Relaxed structures: Zn0.625Mg0.375S0.9375Te0.0625/Al0.6875Ga0.3125As on GaAs(110)

Each layer is strained to the substrate's lattice, and an alloy is one quasirandom cell.

A superlattice of the two layers (Al22As32Ga10Mg12S30Te2Zn20), relaxed in r2SCAN:
128
Lattice="7.9917 0 0 0 11.302 0 0 0 31.3856" pbc="T T T"
S 5.999 4.219 0.947
Zn 0.024 5.598 0.926
Zn 3.976 5.575 0.894
S 6.002 9.912 0.936
Zn 0.021 11.276 0.868
Zn 3.992 11.281 0.938
S 1.998 4.191 0.958
S 2.004 9.857 0.998
S 0.011 1.426 2.757
S 4.01 1.415 2.847
Zn 2.018 2.722 2.847
Zn 6.005 2.737 2.81
S 3.933 6.903 2.832
Zn 2.018 8.276 2.789
Mg 5.985 8.256 2.766
S 0.073 6.908 2.881
Mg 0.011 11.008 4.484
S 5.979 4.241 4.643
S 2.034 4.16 4.741
Zn 3.973 5.535 4.723
S 2.037 9.667 4.677
S 5.953 9.715 4.706
Zn 0.034 5.49 4.762
Mg 3.98 11.181 4.755
Te 0.028 1.323 6.652
S 3.937 1.321 6.747
Zn 2.124 2.825 6.691
Mg 5.805 2.885 6.668
S 0.003 6.839 6.708
S 4 6.846 6.698
Mg 1.999 8.283 6.7
Mg 5.998 8.299 6.691
S 2.028 4.164 8.623
Zn 0.033 5.481 8.63
Zn 3.975 5.512 8.641
S 5.967 9.844 8.622
S 5.981 4.242 8.675
S 2.019 9.791 8.673
Zn 0.015 11.113 8.729
Zn 3.977 11.22 8.652
S 0.007 1.399 10.488
S 4.009 1.392 10.505
Zn 2.018 2.719 10.494
Zn 6.003 2.736 10.484
S 0.075 6.898 10.522
S 3.932 6.908 10.518
Zn 2.02 8.275 10.483
Mg 5.984 8.258 10.483
S 5.979 4.23 12.322
Mg 0.009 11.016 12.253
S 2.032 4.142 12.402
Zn 0.038 5.46 12.409
Zn 3.97 5.496 12.392
S 2.029 9.667 12.355
S 5.953 9.721 12.408
Mg 3.973 11.17 12.441
S 3.919 1.337 14.441
Te 0.035 1.385 14.383
Zn 2.122 2.932 14.448
Mg 5.785 2.915 14.361
S 0.003 6.852 14.358
S 3.998 6.858 14.376
Mg 1.998 8.317 14.388
Mg 5.997 8.319 14.399
Al 3.981 0.071 16.412
As 2.025 4.341 16.397
As 5.984 4.362 16.434
Al 0.003 5.7 16.387
Al 4.006 5.738 16.431
As 2.02 9.93 16.399
As 5.965 9.948 16.389
Al 0.002 11.262 16.57
As 3.998 1.529 18.38
As 7.989 1.532 18.434
Al 2.003 2.942 18.403
Al 5.989 2.954 18.416
As 0.005 7.186 18.352
As 3.987 7.188 18.402
Al 2.003 8.606 18.426
Ga 5.982 8.602 18.416
Al 3.994 0.121 20.396
Ga 7.99 0.121 20.434
As 1.987 4.35 20.409
As 6.001 4.349 20.426
Ga 3.996 5.755 20.392
Al 7.988 5.779 20.369
As 1.997 10.01 20.429
As 5.992 10.007 20.423
As 3.995 1.532 22.402
As 7.989 1.537 22.429
Al 1.997 2.947 22.416
Al 5.991 2.947 22.427
As -0.001 7.174 22.39
As 3.994 7.173 22.399
Ga 1.997 8.593 22.42
Ga 5.993 8.59 22.413
Al 0 0.111 24.41
Al 3.993 0.119 24.403
As 1.996 4.358 24.423
As 5.993 4.358 24.43
Al 3.996 5.768 24.403
Al 7.989 5.773 24.4
As 1.999 10.005 24.429
As 5.99 10.007 24.417
As 0 1.538 26.398
As 3.994 1.53 26.408
Al 5.989 2.949 26.435
Al 2 2.952 26.432
As 0.002 7.179 26.406
As 3.99 7.184 26.399
Al 1.994 8.598 26.431
Ga 5.993 8.593 26.417
Ga 0 0.136 28.398
Al 3.992 0.141 28.422
As 1.997 4.361 28.448
As 5.995 4.356 28.449
Ga 3.998 5.787 28.403
Al 7.989 5.784 28.414
As 1.999 10.014 28.438
As 5.99 10.02 28.415
As 0.004 1.507 30.404
As 3.995 1.498 30.442
Al 2.004 2.899 30.417
Al 5.991 2.901 30.424
As 4 7.142 30.436
As 7.99 7.144 30.446
Ga 1.999 8.545 30.396
Ga 5.997 8.557 30.368
